Relaxed crystal structures

SiC (P3m1), relaxed in r2SCAN:
{"group": "P3m1", "cell": {"a": 3.077, "c": 25.171}, "sites": [["Si", "1a", 0, 0, 0], ["Si", "1a", 0, 0, 0.2001], ["Si", "1a", 0, 0, 0.4001], ["Si", "1a", 0, 0, 0.6002], ["Si", "1b", "1/3", "2/3", 0.1001], ["Si", "1b", "1/3", "2/3", 0.5002], ["Si", "1b", "1/3", "2/3", 0.8001], ["Si", "1c", "2/3", "1/3", 0.3001], ["Si", "1c", "2/3", "1/3", 0.7001], ["Si", "1c", "2/3", "1/3", 0.9001], ["C", "1a", 0, 0, 0.075], ["C", "1a", 0, 0, 0.275], ["C", "1a", 0, 0, 0.4751], ["C", "1a", 0, 0, 0.6752], ["C", "1b", "1/3", "2/3", 0.1753], ["C", "1b", "1/3", "2/3", 0.5754], ["C", "1b", "1/3", "2/3", 0.8753], ["C", "1c", "2/3", "1/3", 0.3753], ["C", "1c", "2/3", "1/3", 0.7751], ["C", "1c", "2/3", "1/3", 0.9751]]}
